Relaxed point defects in Cu2CdSnTeSe3 (Cm)

Each is one defect in a periodic cell, named by the atoms that it adds and removes. Nearby atoms may have rearranged, and its site needn't be the most stable one. Unless it was free, the lattice is the bulk crystal's, which may come from another functional.

One interstitial Sn atom (Cd6Cu12Se18Sn7Te6, charge +1, atomic moments summing to 0.7 μB), loosely relaxed in r2SCAN+rVV10:
49
Lattice="-4.1415 -8.3652 5.8175 4.1415 -8.3652 -5.8175 8.4361 -4.1826 5.8178" pbc="T T T"
Cd 6.239 -8.48 -3
Se 4.187 -12.405 -1.349
Te 4.11 -8.352 -1.247
Cu 0.05 -10.286 -0.018
Cu 8.389 -10.34 -0.002
Cu -0.01 -6.339 0.043
Cu 4.232 -6.155 0.045
Cu 0.045 -1.975 0.022
Cu 4.28 -14.467 0.076
Cu 4.197 -10.499 0.131
Se 10.464 -14.388 1.076
Se 6.342 -14.669 1.229
Se 2.077 -10.509 1.242
Se 10.448 -10.503 1.233
Se 6.322 -10.399 1.231
Se 6.312 -6.324 1.229
Se 2.106 -6.217 1.2
Se 2.095 -2.197 1.223
Se 2.117 -14.557 1.411
Sn 6.132 -16.739 2.77
Cd 6.382 -12.531 2.805
Sn 10.404 -12.508 2.845
Sn 6.252 -8.36 2.821
Cd 2.212 -8.328 2.78
Sn 2.047 -4.216 2.822
Cd -1.984 -12.619 2.862
Sn 2.05 -12.447 2.946
Sn -2.014 -6.277 4.324
Se 4.167 -16.778 4.424
Te 8.365 -16.629 4.396
Se 0.046 -12.543 4.538
Se 8.419 -12.49 4.492
Se 4.254 -8.361 4.455
Te 8.396 -8.333 4.542
Te 4.195 -4.157 4.504
Te 4.244 -12.537 4.586
Te 0.095 -8.491 4.587
Cu 4.188 -14.798 5.746
Cu 4.212 -6.371 5.742
Cu 4.307 -10.31 5.821
Cu 8.385 -18.85 5.888
Cu 0.093 -10.633 5.97
Se 6.355 -15.011 6.761
Se 6.352 -10.487 7.021
Se 2.218 -10.424 7.048
Cd 6.422 -8.103 8.34
Sn 6.311 -12.953 8.368
Cd 2.283 -12.552 8.639
Se 4.326 -12.57 10.318

Se in place of one Cu atom (Cd6Cu11Se19Sn6Te6, charge +1), loosely relaxed in r2SCAN+rVV10:
48
Lattice="-4.1415 -8.3652 5.8175 4.1415 -8.3652 -5.8175 8.4361 -4.1826 5.8178" pbc="T T T"
Se 4.275 -12.524 -1.386
Te 4.128 -8.311 -1.421
Cu 4.597 -14.555 -0.192
Cu 8.14 -10.344 -0.188
Cu 4.154 -10.505 -0.096
Cu 4.176 -6.163 -0.032
Cu 0.001 -10.271 0.055
Se 0.235 -14.246 0.924
Se 6.255 -6.443 1.145
Se 2.055 -2.165 1.127
Se 10.482 -14.65 1.248
Se 2.112 -10.496 1.178
Se 6.187 -10.457 1.183
Se 10.07 -10.486 1.247
Se 2.084 -6.247 1.157
Se 6.47 -14.776 1.278
Se 2.729 -14.498 1.343
Cd 2.219 -16.795 2.721
Sn 2.073 -4.202 2.726
Sn 6.21 -16.886 2.816
Cd 6.289 -12.577 2.771
Sn 10.339 -12.564 2.762
Cd 2.204 -8.353 2.761
Sn 6.212 -8.428 2.788
Cd -1.968 -4.269 2.833
Sn 2.078 -12.457 2.88
Se 8.369 -12.575 4.445
Se 4.238 -8.37 4.447
Te 4.217 -4.216 4.435
Se 4.223 -16.677 4.459
Se 0.042 -12.547 4.478
Te 0.011 -8.404 4.471
Te 8.328 -8.377 4.542
Te 4.216 -12.501 4.609
Te 8.412 -16.712 4.678
Cu 8.368 -6.12 5.744
Cu 0.03 -10.579 5.813
Cu 8.413 -10.597 5.792
Cu 4.32 -6.381 5.771
Cu 4.249 -14.725 5.864
Cu 4.271 -10.288 5.868
Se 2.135 -10.474 6.981
Se 6.335 -14.615 7.055
Se 6.351 -10.539 7.058
Cd 2.272 -12.676 8.503
Sn 6.23 -12.587 8.645
Cd 6.388 -16.731 8.661
Se 4.242 -12.524 10.214

Te in place of one Cu atom (Cd6Cu11Se18Sn6Te7, charge +3), loosely relaxed in r2SCAN+rVV10:
48
Lattice="-4.1415 -8.3652 5.8175 4.1415 -8.3652 -5.8175 8.4361 -4.1826 5.8178" pbc="T T T"
Se 4.245 -12.512 -1.365
Te 4.155 -8.307 -1.342
Cu 4.489 -14.503 -0.099
Cu 4.18 -10.515 -0.071
Cu 8.158 -10.321 -0.116
Cu 4.198 -6.157 0.006
Te -0.028 -14.846 0.122
Cu -0.008 -6.454 0.062
Cu -0.007 -2.141 0.094
Cu 0.044 -10.235 0.164
Se 10.467 -14.601 1.227
Se 2.155 -10.464 1.226
Se 6.197 -10.413 1.225
Se 6.284 -6.394 1.163
Se 2.106 -6.214 1.185
Se 2.132 -2.161 1.189
Se 6.431 -14.704 1.263
Se 2.521 -14.51 1.275
Se 10.056 -10.422 1.336
Cd 2.193 -16.774 2.767
Sn 6.135 -16.786 2.773
Cd 6.335 -12.533 2.794
Sn 6.217 -8.372 2.813
Cd 2.207 -8.304 2.796
Cd -1.9 -4.209 2.771
Sn 2.064 -4.191 2.781
Sn 10.386 -12.598 2.854
Cd -1.989 -12.421 2.89
Sn 2.089 -12.443 2.878
Se 4.216 -16.678 4.482
Te 8.392 -16.539 4.539
Se 0.079 -12.565 4.473
Se 8.393 -12.588 4.475
Te 8.368 -8.454 4.535
Se 4.249 -8.34 4.462
Te 4.204 -4.177 4.494
Te 4.22 -12.531 4.591
Te 0.03 -8.383 4.552
Cu 0.087 -10.602 5.824
Cu 4.284 -10.297 5.791
Cu 4.294 -6.366 5.773
Cu 4.245 -14.737 5.851
Se 6.333 -14.582 7.032
Se 6.324 -10.5 7.037
Se 2.199 -10.41 6.979
Cd 2.109 -12.587 8.455
Sn 6.375 -12.539 8.6
Se 4.247 -12.953 10.099

Te in place of one Cu atom (Cd6Cu11Se18Sn6Te7, charge +1), loosely relaxed in r2SCAN+rVV10:
48
Lattice="-4.1415 -8.3652 5.8175 4.1415 -8.3652 -5.8175 8.4361 -4.1826 5.8178" pbc="T T T"
Te 4.137 -8.264 -1.466
Se 4.289 -12.5 -1.411
Cu 8.063 -10.342 -0.256
Cu 4.647 -14.523 -0.218
Cu 4.118 -10.475 -0.138
Cu -0.016 -10.379 0.028
Cu 4.178 -6.152 -0.029
Te 0.024 -14.469 1.129
Se 6.263 -6.425 1.138
Se 2.084 -6.246 1.144
Se 2.063 -2.149 1.129
Se 10.509 -14.662 1.247
Se 2.098 -10.509 1.165
Se 6.138 -10.438 1.154
Se 6.511 -14.754 1.268
Se 2.782 -14.501 1.308
Se 9.823 -10.478 1.41
Cd 2.279 -16.773 2.697
Cd 2.218 -8.369 2.73
Sn 2.089 -4.196 2.708
Sn 6.229 -16.846 2.817
Cd 6.3 -12.561 2.755
Sn 10.264 -12.626 2.812
Sn 6.234 -8.416 2.776
Cd -1.975 -4.293 2.837
Cd -2.014 -12.487 2.945
Sn 2.094 -12.491 2.85
Se 4.248 -8.351 4.419
Te 4.232 -4.213 4.417
Se 4.244 -16.664 4.464
Se 8.329 -12.618 4.504
Se 0.1 -12.501 4.538
Te 0.043 -8.384 4.468
Te 4.222 -12.491 4.59
Te 8.317 -8.365 4.578
Te 8.392 -16.806 4.661
Cu 8.389 -6.093 5.733
Cu 8.415 -10.609 5.789
Cu 4.284 -10.27 5.824
Cu 4.357 -6.378 5.761
Cu 4.252 -14.701 5.857
Cu 0.053 -10.535 5.862
Se 6.352 -10.543 7.041
Se 2.173 -10.435 6.982
Se 6.333 -14.65 7.056
Cd 2.297 -12.645 8.483
Sn 6.28 -12.594 8.612
Se 4.289 -12.526 10.172

Te in place of one Cd atom (Cd5Cu12Se18Sn6Te7, charge +2), loosely relaxed in r2SCAN+rVV10:
48
Lattice="-4.1415 -8.3652 5.8175 4.1415 -8.3652 -5.8175 8.4361 -4.1826 5.8178" pbc="T T T"
Se 4.187 -12.522 -1.368
Te 4.3 -8.349 -1.31
Cu 4.162 -14.479 0.002
Cu 4.222 -10.548 0.016
Cu 0.03 -10.298 -0.016
Cu 0.008 -6.4 0.029
Cu 4.238 -6.144 -0.004
Cu 8.376 -10.393 0.071
Se 2.029 -14.411 1.101
Se 2.031 -2.352 1.092
Se 6.259 -14.69 1.209
Se 10.488 -14.607 1.194
Se 2.117 -10.452 1.173
Se 10.499 -10.501 1.209
Se 2.13 -6.294 1.175
Se 6.29 -10.402 1.257
Se 6.287 -6.33 1.255
Te 2.423 -16.78 2.754
Sn 6.24 -16.736 2.792
Cd 6.421 -12.565 2.809
Sn 10.454 -12.563 2.754
Sn 2.066 -12.462 2.812
Cd 2.176 -8.371 2.839
Sn 2.041 -4.297 2.823
Sn 6.208 -8.365 2.853
Se 0.061 -12.549 4.431
Te 8.374 -16.685 4.52
Te 4.216 -12.538 4.534
Se 8.518 -12.524 4.465
Se 4.23 -8.352 4.502
Te 8.395 -8.398 4.52
Te 4.184 -4.185 4.532
Te -0.025 -8.357 4.553
Se 4.323 -16.703 4.697
Cu 8.4 -18.904 5.755
Cu 0.016 -10.599 5.807
Cu 4.245 -10.339 5.828
Cu 4.226 -6.376 5.84
Cu 8.404 -6.173 5.758
Cu 4.256 -14.673 5.94
Se 6.391 -14.559 7.041
Se 6.343 -10.521 7.023
Se 2.129 -10.405 7.009
Cd 6.419 -16.708 8.592
Cd 2.22 -12.526 8.605
Sn 6.274 -12.531 8.644
Cd 6.422 -8.387 8.589
Se 4.272 -12.536 10.277

Te in place of one Cd atom (Cd5Cu12Se18Sn6Te7, charge +1, atomic moments summing to 0.7 μB), loosely relaxed in r2SCAN+rVV10:
48
Lattice="-4.1415 -8.3652 5.8175 4.1415 -8.3652 -5.8175 8.4361 -4.1826 5.8178" pbc="T T T"
Se 4.189 -12.507 -1.361
Te 4.243 -8.334 -1.356
Cu 4.192 -14.476 -0.031
Cu 4.195 -10.488 -0.04
Cu 0.025 -10.321 -0.004
Cu 0.009 -6.41 0.012
Cu 4.199 -6.173 -0.026
Cu 8.366 -10.376 0.097
Se 2.066 -14.463 1.12
Se 2.047 -2.349 1.09
Se 6.256 -14.69 1.224
Se 10.452 -14.582 1.22
Se 2.118 -10.489 1.18
Se 10.484 -10.525 1.229
Se 6.258 -10.395 1.24
Se 2.113 -6.29 1.188
Se 6.269 -6.329 1.235
Te 2.779 -16.786 2.542
Sn 6.257 -16.736 2.824
Sn 10.449 -12.563 2.83
Sn 2.042 -12.491 2.825
Cd 6.377 -12.547 2.795
Cd 2.172 -8.393 2.82
Sn 6.199 -8.363 2.841
Sn 2.03 -4.285 2.821
Se 0.044 -12.559 4.442
Te 8.411 -16.712 4.534
Te 4.189 -12.517 4.536
Se 8.443 -12.547 4.459
Te -0.02 -8.367 4.544
Te 8.367 -8.385 4.53
Se 4.221 -8.335 4.501
Te 4.169 -4.157 4.531
Se 4.379 -16.69 4.709
Cu 8.404 -18.926 5.792
Cu 0.059 -10.605 5.806
Cu 4.248 -10.316 5.842
Cu 4.204 -6.349 5.842
Cu 8.376 -6.171 5.806
Cu 4.256 -14.648 5.939
Se 6.347 -10.516 7.029
Se 2.144 -10.406 7.029
Se 6.381 -14.561 7.059
Cd 6.402 -16.726 8.599
Cd 2.212 -12.543 8.608
Cd 6.434 -8.368 8.587
Sn 6.266 -12.528 8.655
Se 4.261 -12.554 10.288

Cu in place of one Se atom (Cd6Cu13Se17Sn6Te6, charge +1), relaxed in r2SCAN+rVV10:
48
Lattice="-4.1415 -8.3652 5.8175 4.1415 -8.3652 -5.8175 8.4361 -4.1826 5.8178" pbc="T T T"
Se 4.167 -12.459 -1.302
Te 4.214 -8.314 -1.331
Cu 4.518 -14.48 -0.122
Cu 8.345 -10.283 0.003
Cu 0.037 -6.412 0.03
Cu 4.216 -6.097 -0.041
Cu 4.155 -10.471 0.1
Cu 0.04 -10.331 0.079
Cu 0.045 -2.078 0.097
Cu 2.116 -14.691 0.668
Se 6.279 -10.384 1.247
Se 6.318 -6.32 1.201
Se 2.128 -6.231 1.237
Se 6.396 -14.702 1.306
Se 10.504 -14.581 1.253
Se 2.086 -10.526 1.294
Se 10.409 -10.47 1.292
Se 2.129 -2.146 1.271
Cd 2.178 -16.522 2.602
Sn 2.063 -12.862 2.559
Sn 6.223 -8.333 2.825
Sn 6.233 -16.786 2.872
Sn 10.42 -12.55 2.858
Cd -1.964 -12.493 2.878
Cd 6.358 -12.505 2.858
Cd 2.129 -8.359 2.867
Sn 2.054 -4.203 2.865
Se 4.175 -16.697 4.428
Se 0.178 -12.509 4.39
Se 8.435 -12.573 4.504
Te 4.104 -12.539 4.457
Se 4.23 -8.343 4.478
Te 8.441 -16.745 4.616
Te 8.381 -8.395 4.55
Te 4.204 -4.154 4.57
Te -0.119 -8.349 4.659
Cu 8.142 -19.013 5.671
Cu 4.285 -14.717 5.772
Cu 4.236 -10.339 5.791
Cu 4.3 -6.372 5.826
Cu 0.07 -10.62 5.895
Se 6.333 -10.523 6.999
Se 2.184 -10.426 7.042
Se 6.344 -14.577 7.053
Cd 2.222 -12.575 8.618
Sn 6.235 -12.532 8.624
Cd 6.43 -8.395 8.587
Se 4.287 -12.652 10.354

Cu in place of one Se atom (Cd6Cu13Se17Sn6Te6, charge -1), loosely relaxed in r2SCAN+rVV10:
48
Lattice="-4.1415 -8.3652 5.8175 4.1415 -8.3652 -5.8175 8.4361 -4.1826 5.8178" pbc="T T T"
Te 4.295 -8.434 -1.443
Se 3.673 -12.685 -0.626
Cu 8.272 -10.3 -0.166
Cu 4.31 -6.225 -0.149
Cu 0.138 -6.427 -0.003
Cu 0.133 -2.003 0.04
Cu 4.568 -14.722 0.09
Cu 0.036 -10.397 0.067
Cu 4.069 -10.451 0.22
Cu 2.128 -14.109 0.513
Se 2.247 -6.139 1.115
Se 10.574 -14.597 1.248
Se 10.347 -10.501 1.223
Se 6.267 -10.372 1.221
Se 6.348 -6.316 1.189
Se 2.234 -1.947 1.168
Se 6.519 -14.773 1.38
Se 1.998 -10.31 1.436
Cd 1.999 -16.166 2.171
Sn 2.053 -12.679 2.621
Sn 1.581 -4.05 2.743
Sn 10.448 -12.559 2.843
Cd -1.951 -12.539 2.827
Cd 6.374 -12.512 2.804
Sn 6.259 -8.328 2.814
Cd 2.213 -8.073 2.843
Cd -1.721 -4.209 2.821
Cd 6.193 -4.196 2.8
Sn 6.24 -16.826 2.982
Se 4.041 -16.671 4.293
Se 0.155 -12.535 4.424
Te 3.958 -4.17 4.429
Se 8.447 -12.605 4.475
Te 4.148 -12.505 4.468
Te -0.002 -8.387 4.545
Te 8.411 -8.375 4.545
Se 4.288 -8.319 4.495
Te 8.555 -16.818 4.613
Cu 4.285 -14.754 5.707
Cu 8.249 -19.057 5.824
Cu 0.143 -10.61 5.849
Cu 4.313 -10.315 5.832
Cu 4.374 -6.3 5.788
Se 6.332 -14.59 7.027
Se 6.426 -10.509 7.005
Se 2.231 -10.402 7.053
Sn 6.252 -12.53 8.63
Se 4.219 -12.6 10.264

Cu in place of one Se atom (Cd6Cu13Se17Sn6Te6, charge -3), loosely relaxed in r2SCAN+rVV10:
48
Lattice="-4.1415 -8.3652 5.8175 4.1415 -8.3652 -5.8175 8.4361 -4.1826 5.8178" pbc="T T T"
Te 4.424 -8.423 -1.574
Se 3.825 -12.811 -0.668
Cu 4.315 -6.269 -0.199
Cu 8.272 -10.317 -0.129
Cu 4.119 -10.505 0.022
Cu 0.08 -6.431 0.031
Cu 0.094 -2.006 0.057
Cu 0.08 -10.262 0.184
Cu 4.213 -14.92 0.451
Cu 1.975 -14.001 0.506
Se 2.245 -6.044 1.059
Se 2.23 -1.953 1.128
Se 10.328 -10.51 1.247
Se 6.251 -10.42 1.221
Se 6.336 -6.366 1.171
Se 10.541 -14.619 1.285
Se 6.397 -14.856 1.391
Se 2.161 -10.101 1.37
Cd 2.329 -16.103 1.998
Sn 1.923 -12.513 2.516
Cd 6.152 -4.222 2.736
Sn 1.587 -3.986 2.742
Cd 6.328 -12.587 2.794
Cd -1.927 -12.541 2.845
Sn 6.235 -8.374 2.81
Cd 2.312 -7.948 2.799
Sn 10.492 -12.561 2.87
Cd -1.749 -4.212 2.91
Sn 6.355 -16.905 3.093
Se 4.081 -16.711 4.332
Te 4.077 -12.535 4.414
Te 0.109 -8.343 4.45
Te 3.979 -4.192 4.442
Se 8.435 -12.585 4.454
Se 0.134 -12.502 4.467
Te 8.4 -8.388 4.533
Se 4.3 -8.31 4.537
Te 8.713 -16.777 4.899
Cu 8.134 -19.124 5.726
Cu 4.288 -14.767 5.706
Cu 0.15 -10.537 5.796
Cu 4.265 -10.37 5.787
Cu 4.297 -6.305 5.876
Se 6.328 -14.581 7.038
Se 6.373 -10.493 7.048
Se 2.204 -10.428 7.032
Sn 6.294 -12.534 8.661
Se 4.184 -12.653 10.192

Cu in place of one Se atom (Cd6Cu13Se17Sn6Te6, charge -2, atomic moments summing to 0.7 μB), loosely relaxed in r2SCAN+rVV10:
48
Lattice="-4.1415 -8.3652 5.8175 4.1415 -8.3652 -5.8175 8.4361 -4.1826 5.8178" pbc="T T T"
Te 4.334 -8.427 -1.481
Se 3.681 -12.654 -0.605
Cu 8.295 -10.295 -0.164
Cu 4.318 -6.232 -0.156
Cu 4.602 -14.685 0.031
Cu 0.141 -6.435 -0.005
Cu 0.147 -1.981 0.028
Cu 0.045 -10.411 0.083
Cu 4.083 -10.411 0.202
Cu 2.107 -14.018 0.514
Se 2.257 -6.123 1.111
Se 10.359 -10.526 1.213
Se 6.272 -10.386 1.227
Se 6.346 -6.349 1.188
Se 2.263 -1.994 1.167
Se 10.587 -14.594 1.256
Se 6.499 -14.774 1.404
Se 2.027 -10.219 1.429
Cd 1.614 -16.182 1.827
Sn 2.101 -12.594 2.625
Sn 1.573 -4.05 2.73
Cd -1.912 -12.567 2.825
Cd 6.357 -12.517 2.825
Sn 6.252 -8.348 2.825
Cd 6.143 -4.21 2.76
Sn 10.448 -12.557 2.864
Cd 2.217 -8.031 2.865
Cd -1.728 -4.199 2.853
Sn 6.218 -16.824 3.023
Se 4.026 -16.694 4.302
Se 0.175 -12.534 4.43
Te 3.947 -4.179 4.439
Se 8.443 -12.618 4.483
Te 4.174 -12.522 4.526
Te 8.429 -8.379 4.536
Se 4.293 -8.313 4.523
Te 8.543 -16.855 4.647
Te 0.014 -8.386 4.56
Cu 4.301 -14.808 5.731
Cu 0.189 -10.614 5.848
Cu 4.33 -10.326 5.841
Cu 4.362 -6.299 5.832
Cu 8.336 -19.131 5.905
Se 6.344 -14.602 7.045
Se 6.443 -10.5 7.035
Se 2.248 -10.385 7.073
Sn 6.257 -12.539 8.645
Se 4.17 -12.617 10.19

Cu in place of one Se atom (Cd6Cu13Se17Sn6Te6, charge -4, atomic moments summing to 0.7 μB), relaxed in r2SCAN+rVV10:
48
Lattice="-4.1415 -8.3652 5.8175 4.1415 -8.3652 -5.8175 8.4361 -4.1826 5.8178" pbc="T T T"
Cd 2.318 -12.553 -2.806
Te 4.457 -8.434 -1.598
Se 3.877 -12.793 -0.656
Cu 4.309 -6.293 -0.207
Cu 8.296 -10.296 -0.145
Cu 4.156 -10.476 0.016
Cu 0.059 -6.414 0.055
Cu 0.076 -2.003 0.051
Cu 0.091 -10.274 0.192
Cu 4.233 -14.937 0.415
Cu 2.041 -13.942 0.501
Se 2.246 -6.045 1.058
Se 2.242 -1.983 1.084
Se 10.373 -10.543 1.2
Se 6.277 -10.415 1.233
Se 6.309 -6.353 1.198
Se 10.541 -14.635 1.312
Se 6.385 -14.815 1.376
Se 2.185 -10.074 1.351
Cd 2.127 -16.116 1.837
Sn 2.038 -12.492 2.531
Cd 6.143 -4.177 2.72
Sn 1.568 -3.982 2.736
Cd -1.907 -12.576 2.792
Cd 6.344 -12.58 2.802
Sn 6.24 -8.371 2.817
Cd 2.316 -7.939 2.808
Sn 10.483 -12.552 2.896
Sn 6.28 -16.882 3.099
Se 3.944 -16.698 4.29
Se 0.148 -12.553 4.412
Te 0.09 -8.357 4.429
Te 3.978 -4.183 4.434
Se 8.42 -12.584 4.494
Te 4.149 -12.521 4.49
Te 8.424 -8.39 4.519
Se 4.308 -8.292 4.549
Te 8.663 -16.825 4.973
Cu 4.243 -14.809 5.721
Cu 0.145 -10.578 5.711
Cu 4.273 -10.341 5.827
Cu 8.343 -19.235 5.895
Cu 4.305 -6.282 5.891
Se 6.314 -14.6 7.021
Se 2.168 -10.413 7.001
Se 6.366 -10.452 7.096
Sn 6.267 -12.549 8.647
Se 4.158 -12.657 10.172

Cu in place of one Te atom (Cd6Cu13Se18Sn6Te5, charge +1), relaxed in r2SCAN+rVV10:
48
Lattice="-4.1415 -8.3652 5.8175 4.1415 -8.3652 -5.8175 8.4361 -4.1826 5.8178" pbc="T T T"
Cd 6.107 -8.368 -2.881
Sn 2.351 -8.374 -2.785
Se 4.158 -12.523 -1.399
Cu 4.17 -8.368 -0.952
Cu 4.169 -14.507 -0.008
Cu 8.453 -10.346 0.035
Cu 0.018 -1.979 0.007
Cu 4.205 -10.678 0.092
Cu 4.232 -6.055 0.076
Se 2.078 -10.461 1.141
Se 6.28 -10.311 1.138
Se 6.303 -6.381 1.128
Se 2.115 -6.255 1.147
Se 6.272 -14.7 1.193
Se 2.075 -14.627 1.242
Se 10.551 -14.509 1.292
Se 10.532 -10.618 1.26
Se 2.087 -2.126 1.263
Cd 6.468 -12.523 2.714
Sn 6.165 -16.748 2.79
Sn 2.083 -12.533 2.775
Cd 2.197 -8.356 2.805
Sn 6.214 -8.344 2.849
Sn 2.069 -4.203 2.818
Se 0.036 -12.578 4.388
Se 8.539 -12.531 4.388
Te 8.34 -16.754 4.491
Se 4.167 -16.744 4.481
Te 4.247 -12.516 4.474
Te -0.012 -8.367 4.511
Te 8.403 -8.357 4.513
Se 4.239 -8.322 4.513
Te 4.223 -4.191 4.543
Cu 8.429 -14.508 5.706
Cu 8.437 -18.945 5.803
Cu 4.297 -14.725 5.768
Cu 0.015 -10.6 5.794
Cu 8.434 -10.6 5.763
Cu 4.258 -10.34 5.819
Cu 4.293 -6.353 5.909
Se 6.368 -14.581 6.989
Se 6.359 -10.521 7.014
Se 2.134 -10.413 6.989
Cd 6.392 -16.765 8.505
Cd 6.365 -8.354 8.542
Cd 2.233 -12.556 8.557
Sn 6.263 -12.556 8.611
Se 4.274 -12.564 10.258

Cu in place of one Te atom (Cd6Cu13Se18Sn6Te5, charge -1), loosely relaxed in r2SCAN+rVV10:
48
Lattice="-4.1415 -8.3652 5.8175 4.1415 -8.3652 -5.8175 8.4361 -4.1826 5.8178" pbc="T T T"
Sn 2.18 -8.4 -2.748
Cd 5.701 -8.522 -2.347
Se 4.247 -12.533 -1.347
Cu 3.712 -8.169 -0.721
Cu 4.313 -10.523 -0.125
Cu 8.473 -10.314 0.007
Cu 4.445 -5.888 0.014
Cu 0.058 -14.767 0.109
Cu 4.033 -14.484 0.065
Cu 0.084 -1.95 0.115
Se 2.289 -6.783 0.62
Se 2.17 -10.45 1.039
Se 6.254 -14.78 1.12
Se 6.303 -10.289 1.13
Se 6.41 -6.287 1.216
Se 10.541 -14.537 1.302
Se 10.51 -10.631 1.284
Se 2.064 -14.793 1.442
Se 2.114 -1.921 1.41
Cd 6.283 -12.563 2.559
Sn 2.059 -4.336 2.557
Sn 2.068 -12.533 2.674
Cd 2.261 -8.373 2.742
Sn 6.185 -16.75 2.817
Cd -1.947 -4.181 2.796
Sn 6.278 -8.324 2.851
Se 8.276 -12.623 4.247
Se 4.17 -16.738 4.446
Te 4.202 -12.514 4.45
Se 0.085 -12.404 4.395
Te 8.393 -16.801 4.508
Te 0.051 -8.285 4.457
Se 4.278 -8.322 4.497
Te 4.151 -4.155 4.523
Te 8.465 -8.343 4.578
Cu 8.413 -10.687 5.636
Cu 4.335 -14.749 5.738
Cu 8.474 -14.519 5.684
Cu 4.275 -10.339 5.827
Cu -0.022 -10.439 5.89
Cu 4.317 -6.319 5.866
Se 6.402 -14.609 6.985
Se 6.401 -10.518 7.003
Se 2.159 -10.413 7.015
Cd 6.443 -16.786 8.54
Sn 6.29 -12.57 8.594
Cd 2.231 -12.5 8.682
Se 4.335 -12.552 10.292

Cu in place of one Te atom (Cd6Cu13Se18Sn6Te5, charge -3), loosely relaxed in r2SCAN+rVV10:
48
Lattice="-4.1415 -8.3652 5.8175 4.1415 -8.3652 -5.8175 8.4361 -4.1826 5.8178" pbc="T T T"
Sn 2.165 -8.398 -2.801
Cd 5.563 -8.308 -1.966
Se 4.242 -12.56 -1.361
Cu 3.425 -8.365 -0.513
Cu 4.546 -6.218 -0.178
Cu 4.483 -10.541 -0.144
Cu 8.461 -10.312 -0.056
Cu 0.056 -14.773 0.112
Cu 3.99 -14.548 0.082
Cu 0.036 -1.938 0.113
Se 2.296 -6.611 0.842
Se 2.287 -10.173 0.885
Se 6.212 -14.761 1.172
Se 10.429 -14.563 1.208
Se 10.474 -10.559 1.23
Se 6.405 -10.377 1.227
Se 6.43 -6.303 1.288
Se 2.026 -14.966 1.48
Se 2.002 -1.696 1.498
Sn 1.973 -4.177 2.438
Sn 1.943 -12.531 2.506
Cd 6.199 -12.592 2.705
Cd -1.973 -12.623 2.793
Cd 2.249 -8.362 2.815
Cd -1.955 -4.128 2.773
Sn 6.21 -16.736 2.868
Sn 6.291 -8.361 2.887
Se 8.242 -12.563 4.28
Se 4.19 -16.692 4.447
Te 4.048 -12.554 4.439
Te 4.051 -4.152 4.432
Te 8.446 -16.775 4.549
Se 0.07 -12.522 4.494
Te 0.011 -8.361 4.487
Se 4.27 -8.362 4.536
Te 8.462 -8.345 4.62
Cu 8.49 -14.478 5.698
Cu 8.441 -10.663 5.726
Cu 4.352 -14.737 5.806
Cu 4.211 -10.406 5.836
Cu 4.195 -6.305 5.811
Cu -0.159 -10.526 5.942
Se 6.435 -14.613 7.033
Se 6.36 -10.521 7.028
Se 2.085 -10.397 7.046
Sn 6.264 -12.568 8.615
Cd 2.181 -12.51 8.68
Se 4.283 -12.538 10.282

Cu in place of one Te atom (Cd6Cu13Se18Sn6Te5, charge -2, atomic moments summing to 0.7 μB), relaxed in r2SCAN+rVV10:
48
Lattice="-4.1415 -8.3652 5.8175 4.1415 -8.3652 -5.8175 8.4361 -4.1826 5.8178" pbc="T T T"
Sn 2.168 -8.39 -2.784
Cd 5.555 -8.295 -2.086
Se 4.235 -12.6 -1.366
Cu 3.449 -8.363 -0.514
Cu 4.497 -6.159 -0.161
Cu 4.431 -10.59 -0.148
Cu 8.479 -10.315 0.003
Cu 0.064 -14.777 0.108
Cu 4.015 -14.568 0.089
Cu 0.05 -1.94 0.11
Se 2.276 -6.603 0.841
Se 2.252 -10.159 0.871
Se 6.222 -14.765 1.181
Se 6.361 -10.346 1.19
Se 6.402 -6.318 1.245
Se 10.469 -14.545 1.256
Se 10.506 -10.578 1.267
Se 2.036 -14.935 1.476
Se 2.022 -1.754 1.493
Sn 1.98 -12.506 2.517
Sn 2.018 -4.203 2.501
Cd 6.212 -12.576 2.68
Cd -1.973 -12.6 2.788
Cd 2.24 -8.353 2.822
Cd -1.983 -4.155 2.79
Sn 6.169 -16.75 2.861
Sn 6.273 -8.348 2.879
Se 8.265 -12.551 4.273
Te 4.078 -12.55 4.445
Se 4.152 -16.723 4.473
Se 0.079 -12.493 4.467
Te 0.004 -8.365 4.483
Se 4.271 -8.354 4.542
Te 4.098 -4.154 4.48
Te 8.399 -16.776 4.55
Te 8.451 -8.342 4.603
Cu 8.465 -14.477 5.683
Cu 8.435 -10.657 5.724
Cu 4.345 -14.748 5.794
Cu 4.225 -10.398 5.837
Cu 4.228 -6.317 5.846
Cu -0.135 -10.516 5.937
Se 6.418 -14.608 7.021
Se 6.361 -10.52 7.027
Se 2.095 -10.404 7.036
Sn 6.264 -12.567 8.615
Cd 2.191 -12.516 8.66
Se 4.283 -12.543 10.28
